Relaxed surfaces of Hf15N16 (P-3m1)

Miller indices refer to the conventional cell with roughly a = 6.3 Å, c = 10.6 Å. A slab's termination, or an adsorbate's site, needn't be the most stable one. Unless it was free, the lattice is the bulk crystal's, which may come from another functional.

A (10-10) slab (30 Hf and 32 N atoms), relaxed in r2SCAN+rVV10 with the first 31 atoms held:
62
Lattice="6.3178 0 0 0 10.5876 0 0 0 26.8785" pbc="T T F"
N 1.51 1.316 11.131
N 4.808 1.316 11.131
N 1.58 4.042 11.171
N 4.738 4.042 11.171
Hf 1.621 7.991 11.195
Hf 4.697 7.991 11.195
Hf 0 0 12.083
Hf 0 5.294 12.083
Hf 3.159 5.294 12.083
Hf 1.621 2.596 12.971
Hf 4.697 2.596 12.971
N 1.58 6.546 12.995
N 4.738 6.546 12.995
N 1.51 9.271 13.035
N 4.808 9.271 13.035
N 0 1.255 13.907
N 0 4.021 13.907
N 3.159 4.042 13.907
Hf 0 7.911 13.907
Hf 3.159 7.991 13.86
N 3.159 1.316 13.987
Hf 1.579 0 14.819
Hf 4.738 0 14.819
Hf 1.579 5.294 14.819
Hf 4.738 5.294 14.819
Hf 3.159 2.676 15.731
N 0 6.546 15.731
N 3.159 6.566 15.731
N 0 9.271 15.651
N 3.159 9.332 15.731
Hf 0 2.596 15.778
Hf 1.579 2.628 7.741
Hf 4.739 2.628 7.741
N 0 4.074 8.332
N 0 1.233 8.403
N 3.159 1.242 8.437
N 3.159 4.062 8.374
Hf 1.579 5.224 9.414
Hf 4.739 5.224 9.414
Hf 1.621 0.052 9.501
Hf 4.696 0.052 9.501
N 3.159 6.491 10.249
N 3.159 9.293 10.157
Hf 3.159 2.627 10.314
Hf 0 2.684 10.26
N 0 6.517 10.253
N 0 9.368 10.308
N 1.688 1.296 16.515
N 4.629 1.296 16.515
Hf 1.548 7.988 16.599
Hf 4.77 7.988 16.599
N 1.567 4.11 16.663
N 4.751 4.11 16.663
Hf 3.159 0.014 17.473
Hf 0 5.42 17.525
Hf 3.159 5.415 17.488
N 1.565 6.523 18.535
N 4.752 6.523 18.535
N 1.704 9.278 18.499
N 4.614 9.278 18.499
Hf 0 8.198 19.065
Hf 3.159 7.95 19.171

A (02-21) slab (60 Hf and 64 N atoms), relaxed in r2SCAN+rVV10 with the first 50 atoms held:
124
Lattice="6.3178 0 0 -3.1589 21.8707 0 0 0 27.8198" pbc="T T F"
N 0 8.619 11.829
N 3.159 8.639 11.824
N -1.579 19.555 11.829
N 1.579 19.555 11.829
Hf 0 21.17 12.305
Hf 1.538 10.253 12.374
Hf 4.78 10.253 12.374
Hf 3.159 21.104 12.371
Hf 1.579 2.053 12.584
Hf 4.738 2.053 12.584
Hf 3.159 12.989 12.584
Hf 3.159 4.873 12.797
Hf -1.538 15.725 12.794
Hf 1.538 15.725 12.794
Hf 0 4.807 12.863
N 1.579 6.422 13.339
N 4.738 6.422 13.339
N 3.159 17.338 13.344
N 0 17.358 13.339
N 0 0.987 13.719
N 3.159 1.066 13.781
N -1.649 11.952 13.835
N 1.649 11.952 13.835
Hf 0 7.863 13.908
Hf 3.159 7.863 13.908
Hf -1.579 18.798 13.908
Hf 1.579 18.798 13.908
N 1.649 3.774 13.982
N 4.669 3.774 13.982
N 3.159 14.66 14.036
N 0 14.739 14.098
N 1.579 9.304 14.478
N 4.738 9.304 14.478
N 3.159 20.239 14.478
N 0 20.259 14.473
Hf 1.538 0.002 15.022
Hf 4.78 0.002 15.022
Hf 0 10.919 14.953
Hf 3.159 10.854 15.019
Hf 3.159 2.738 15.233
Hf -1.579 13.673 15.233
Hf 1.579 13.673 15.233
Hf 1.538 5.474 15.443
Hf 4.78 5.474 15.443
Hf 0 16.492 15.446
Hf 3.159 16.427 15.512
N 0 7.107 15.987
N 3.159 7.087 15.993
N -1.58 18.042 15.988
N 1.58 18.042 15.988
Hf 0 3.477 7.719
Hf 3.159 3.266 7.884
N 1.593 5.02 7.977
N 4.725 5.02 7.977
N 1.458 2.366 8.693
N 4.86 2.366 8.693
Hf 3.159 6.346 8.656
Hf 0 6.363 8.701
N 1.606 10.573 8.746
N 4.712 10.573 8.746
N 0 13.533 9.048
N 3.159 13.524 8.981
N 1.582 7.792 9.166
N 4.736 7.792 9.166
Hf 0 9.605 9.495
Hf 3.159 9.582 9.53
Hf -1.572 12.408 9.728
Hf 1.572 12.408 9.728
Hf 0 1.341 10.018
Hf 1.611 4.103 10.215
Hf 4.707 4.103 10.215
Hf 3.159 15.114 10.184
Hf 0 15.058 10.337
N -1.574 16.73 10.578
N 1.574 16.73 10.578
N 0 5.741 10.69
N 3.159 5.742 10.661
N 0 11.15 11.032
N 3.159 11.311 11.148
N 1.473 0.374 11.27
N 4.845 0.374 11.27
Hf 1.579 7.189 11.283
Hf 4.739 7.189 11.283
Hf 0 18.037 11.327
Hf 3.159 18.029 11.342
N 0 2.985 11.372
N -1.673 14.083 11.354
N 1.673 14.083 11.354
N 3.159 3.11 11.469
N 1.634 1.718 16.471
N 4.683 1.718 16.471
Hf 1.58 8.576 16.463
Hf 4.738 8.576 16.463
N 3.159 12.597 16.478
N 0 12.72 16.474
Hf 0 19.49 16.494
Hf 3.159 19.461 16.525
N 3.159 4.355 16.648
N -1.534 15.37 16.705
N 1.534 15.37 16.705
N 0 4.461 16.772
N 0 9.953 17.19
N -1.577 20.906 17.155
N 1.577 20.906 17.155
N 3.159 9.931 17.276
Hf -1.582 11.475 17.503
Hf 1.582 11.475 17.503
Hf 0 0.637 17.601
Hf 3.159 0.6 17.671
Hf 1.537 3.337 17.746
Hf 4.781 3.337 17.746
Hf 0 14.55 17.812
Hf -1.536 17.243 18.042
Hf 1.536 17.243 18.042
N 0 18.73 18.662
N 3.159 18.671 18.753
N 0 2.451 19.076
N 3.159 2.466 19.107
Hf -1.59 20.203 19.136
Hf 1.59 20.203 19.136
N 3.159 21.605 19.843
N 0 21.602 19.872
Hf 1.576 1.274 20.087
Hf 4.741 1.274 20.087

A (11-23) slab (75 Hf and 80 N atoms), relaxed in r2SCAN+rVV10 with the first 62 atoms held:
155
Lattice="10.9428 0 0 5.4714 14.2094 0 0 0 27.6175" pbc="T T F"
N 7.295 2.771 11.538
N 11.895 9.969 11.529
N 1.824 2.786 11.551
N 6.423 9.877 11.632
Hf 2.736 0.784 11.879
Hf 8.207 0.784 11.879
Hf 5.471 7.889 11.879
N 4.52 5.901 12.127
N 9.991 5.809 12.23
N 9.119 12.992 12.208
N 14.59 13.007 12.221
Hf 9.119 3.788 12.448
Hf 4.583 10.904 12.403
Hf 3.695 3.848 12.502
Hf 10.055 10.85 12.465
N 4.56 1.717 12.714
N 10.031 1.717 12.715
N 3.648 8.824 12.717
N 9.039 8.87 12.757
Hf 2.736 6.836 13.056
Hf 8.207 6.836 13.056
Hf 5.471 13.94 13.056
Hf 10.943 13.94 13.056
N 7.375 4.801 13.355
N 12.767 4.847 13.396
N 6.383 11.954 13.398
N 11.855 11.954 13.398
Hf 6.36 2.822 13.648
Hf 12.719 9.824 13.611
Hf 11.831 2.767 13.709
Hf 7.295 9.883 13.664
N 1.824 0.664 13.891
N 7.295 0.679 13.905
N 6.423 7.862 13.883
N 11.895 7.77 13.986
Hf 10.943 5.782 14.233
Hf 8.207 12.887 14.233
Hf 13.679 12.887 14.233
N 9.991 3.794 14.481
N 4.52 3.702 14.584
N 9.119 10.9 14.575
N 14.59 10.885 14.561
Hf 3.648 1.681 14.802
Hf 4.583 8.743 14.819
Hf 10.055 8.798 14.757
Hf 9.167 1.741 14.855
N 9.119 6.718 15.07
N 3.568 6.763 15.111
N 10.031 13.82 15.068
N 15.502 13.82 15.068
Hf 2.736 4.729 15.41
Hf 8.207 4.729 15.41
Hf 5.471 11.833 15.41
Hf 10.943 11.833 15.41
N 1.904 2.695 15.709
N 7.295 2.74 15.75
N 6.383 9.847 15.752
N 11.855 9.847 15.752
Hf 0.888 0.715 16.001
Hf 7.248 7.717 15.965
Hf 12.767 7.776 16.018
Hf 6.36 0.66 16.063
N 3.908 2.803 7.633
N 9.801 9.983 7.62
Hf 9.2 8.102 7.821
Hf 4.623 0.935 7.94
N 10.176 6.012 8.03
N 8.958 13.181 8.056
Hf 5.475 3.941 8.428
Hf 8.245 11.214 8.351
Hf 10.999 4.151 8.45
N 7.429 8.688 8.558
N 0.93 1.993 8.716
N 6.406 1.958 8.686
N 12.597 8.815 8.842
Hf 7.289 14.121 8.996
Hf 6.274 7.057 9.064
N 6.396 12.2 9.09
Hf 12.701 13.95 9.052
N 7.304 4.914 9.183
N 12.731 4.906 9.193
Hf 11.76 7.029 9.226
Hf 11.071 10.105 9.32
N 11.831 12.089 9.291
Hf 2.716 2.94 9.38
Hf 8.108 2.911 9.591
N 9.942 8.026 9.767
N 9.057 0.85 9.853
N 3.648 0.952 9.857
N 4.563 7.777 9.905
Hf 3.625 5.885 10.14
Hf 9.091 5.886 10.127
Hf 15.536 12.799 10.095
Hf 10.006 13.043 10.108
N 4.561 3.837 10.331
N 10.033 3.824 10.301
N 9.089 10.96 10.282
N 14.54 10.977 10.493
Hf 10.897 1.832 10.619
Hf 13.737 9.017 10.552
Hf 8.216 8.989 10.745
Hf 5.447 1.86 10.755
N 12.858 6.901 11.037
N 7.283 6.952 11.015
N 6.342 14.095 11.024
N 11.852 14.087 11.056
Hf 7.243 11.957 11.27
Hf 12.765 11.958 11.282
Hf 6.354 4.866 11.377
Hf 11.82 4.871 11.363
N 6.404 5.654 16.342
N 11.895 5.751 16.265
N 7.299 12.754 16.293
N 12.766 12.762 16.27
Hf 13.714 10.744 16.517
Hf 5.424 3.675 16.661
Hf 8.245 10.773 16.686
N 10.029 1.628 16.928
N 4.489 1.683 16.908
N 3.645 8.778 16.96
N 9.106 8.777 16.993
Hf 4.564 6.694 17.067
Hf 14.62 13.77 17.148
Hf 9.129 13.899 17.141
Hf 10.083 6.688 17.229
N 3.57 4.642 17.41
N 9.039 4.632 17.467
N 4.564 11.694 17.474
N 10.07 11.757 17.466
Hf 2.641 2.645 17.651
Hf 11.02 9.699 17.686
Hf 8.115 2.627 17.788
Hf 5.485 9.681 17.937
N 7.351 0.605 18.146
N 6.372 7.7 18.145
N 11.832 7.737 18.147
N 1.899 0.585 18.154
Hf 12.718 5.599 18.219
Hf 7.272 5.603 18.3
Hf 6.381 12.77 18.299
Hf 11.901 12.754 18.259
N 6.503 3.754 18.472
N 7.249 10.677 18.576
N 12.75 10.672 18.591
Hf 10.975 1.619 18.749
N 11.923 3.618 18.804
Hf 8.152 8.449 18.845
Hf 13.678 8.639 18.868
Hf 10.004 4.516 19.296
N 8.98 6.565 19.321
N 15.603 13.764 19.325
Hf 14.493 11.621 19.407
N 9.236 2.481 19.679
N 4.283 9.758 19.682
Hf 8.405 0.496 19.905

A (11-23) slab (75 Hf and 80 N atoms), relaxed in r2SCAN+rVV10 with the first 58 atoms held:
155
Lattice="10.9428 0 0 5.4714 14.2094 0 0 0 27.2778" pbc="T T F"
N 3.648 4.611 11.528
N 4.56 11.713 11.526
N 10.031 11.713 11.526
N 9.039 4.656 11.569
Hf 2.736 2.622 11.868
Hf 8.207 2.622 11.868
Hf 5.471 9.727 11.868
Hf 10.943 9.727 11.868
N 1.824 0.633 12.208
N 7.375 0.588 12.167
N 6.383 7.74 12.21
N 11.855 7.74 12.21
Hf 12.719 5.61 12.423
Hf 7.295 5.67 12.476
Hf 6.36 12.763 12.521
Hf 11.831 12.817 12.459
N 6.423 3.649 12.694
N 7.295 10.66 12.703
N 12.767 10.675 12.717
N 11.895 3.557 12.797
Hf 10.943 1.569 13.045
Hf 8.207 8.673 13.045
Hf 13.679 8.673 13.045
N 15.462 13.79 13.292
N 3.648 6.672 13.373
N 9.119 6.687 13.386
N 9.991 13.698 13.395
Hf 4.583 4.529 13.63
Hf 10.055 4.584 13.569
Hf 9.119 11.677 13.614
Hf 14.638 11.737 13.667
N 3.568 2.549 13.923
N 9.119 2.504 13.882
N 4.56 9.606 13.88
N 10.031 9.606 13.88
Hf 2.736 0.515 14.222
Hf 8.207 0.515 14.222
Hf 5.471 7.62 14.222
Hf 10.943 7.62 14.222
N 7.375 12.69 14.521
N 6.383 5.633 14.563
N 11.855 5.633 14.563
N 12.767 12.736 14.561
Hf 7.248 3.503 14.776
Hf 1.824 3.563 14.83
Hf 6.36 10.711 14.813
Hf 11.831 10.656 14.874
N 0.952 1.542 15.048
N 7.295 8.568 15.07
N 12.767 8.553 15.057
N 6.423 1.45 15.151
Hf 2.736 6.566 15.398
Hf 8.207 6.566 15.398
Hf 10.943 13.671 15.398
N 9.991 11.683 15.646
N 3.648 4.58 15.74
N 9.119 4.565 15.727
N 4.52 11.591 15.749
N 12.104 11.724 7.611
N 12.521 4.64 7.671
Hf 12.808 9.856 7.926
N 1.951 0.722 8.025
Hf 11.781 2.838 8.032
N 11.659 7.916 8.052
Hf 11.015 5.858 8.423
Hf 13.662 12.871 8.409
Hf 8.258 13.067 8.448
N 9.898 3.68 8.475
N 9.137 10.916 8.705
N 14.604 10.884 8.672
N 4.453 3.591 8.789
Hf 3.642 1.762 8.974
Hf 9.999 8.802 8.988
Hf 9.103 1.705 9.075
N 9.07 6.764 9.149
Hf 4.505 8.662 9.05
N 15.498 13.807 9.136
N 10.012 13.852 9.162
Hf 2.866 4.822 9.305
N 3.642 6.811 9.278
Hf 10.923 11.875 9.351
Hf 8.336 4.706 9.621
Hf 5.374 11.837 9.578
N 1.896 2.694 9.833
N 6.342 9.799 9.842
N 11.835 9.894 9.839
N 7.356 2.706 9.883
Hf 0.838 0.637 10.063
Hf 12.764 7.792 10.098
Hf 6.364 0.652 10.218
Hf 7.276 7.664 10.152
N 11.882 5.786 10.285
N 7.305 12.775 10.295
N 12.759 12.768 10.325
N 6.463 5.659 10.376
Hf 5.51 3.682 10.607
Hf 8.16 10.779 10.605
Hf 13.645 10.799 10.754
N 4.515 1.696 10.924
N 9.977 1.59 11.016
N 9.08 8.815 11.017
N 3.655 8.809 11.056
Hf 4.583 6.661 11.279
Hf 10.053 6.691 11.296
Hf 14.579 13.773 11.274
Hf 9.173 13.823 11.362
Hf 10.055 2.444 15.941
Hf 4.581 2.484 15.91
Hf 14.592 9.581 15.944
Hf 9.164 9.61 16.017
N 4.546 7.503 16.246
N 3.655 0.403 16.261
N 9.038 0.414 16.272
N 10.048 7.451 16.262
Hf 5.485 5.49 16.523
Hf 8.228 12.579 16.522
Hf 10.962 5.483 16.646
Hf 13.665 12.626 16.572
N 6.372 3.52 16.946
N 12.807 10.624 16.937
N 11.843 3.506 16.988
N 7.361 10.591 16.977
Hf 1.813 1.439 17.15
Hf 7.3 1.47 17.146
Hf 6.342 8.543 17.208
Hf 11.822 8.62 17.179
N 7.281 6.405 17.423
N 12.804 6.479 17.418
N 11.86 13.773 17.365
N 6.433 13.525 17.517
Hf 2.823 4.414 17.682
Hf 5.494 11.518 17.775
Hf 8.214 4.392 17.897
Hf 10.083 0.289 18.134
N 3.616 2.419 18.111
N 9.126 2.41 18.114
N 4.516 9.569 18.081
Hf 4.667 0.299 18.209
Hf 3.596 7.491 18.227
N 9.988 9.345 18.164
Hf 9.108 7.417 18.286
N 14.637 12.47 18.495
N 10.002 5.336 18.56
N 4.503 5.428 18.639
Hf 13.776 10.522 18.738
N 9.001 12.865 18.709
Hf 10.862 3.169 18.835
Hf 5.446 3.406 18.846
Hf 8.177 10.328 18.924
N 7.438 8.376 19.233
N 0.705 1.291 19.285
Hf 6.319 6.407 19.35
Hf 7.231 13.448 19.464
N 7.028 4.543 19.643
N 6.618 11.587 19.632
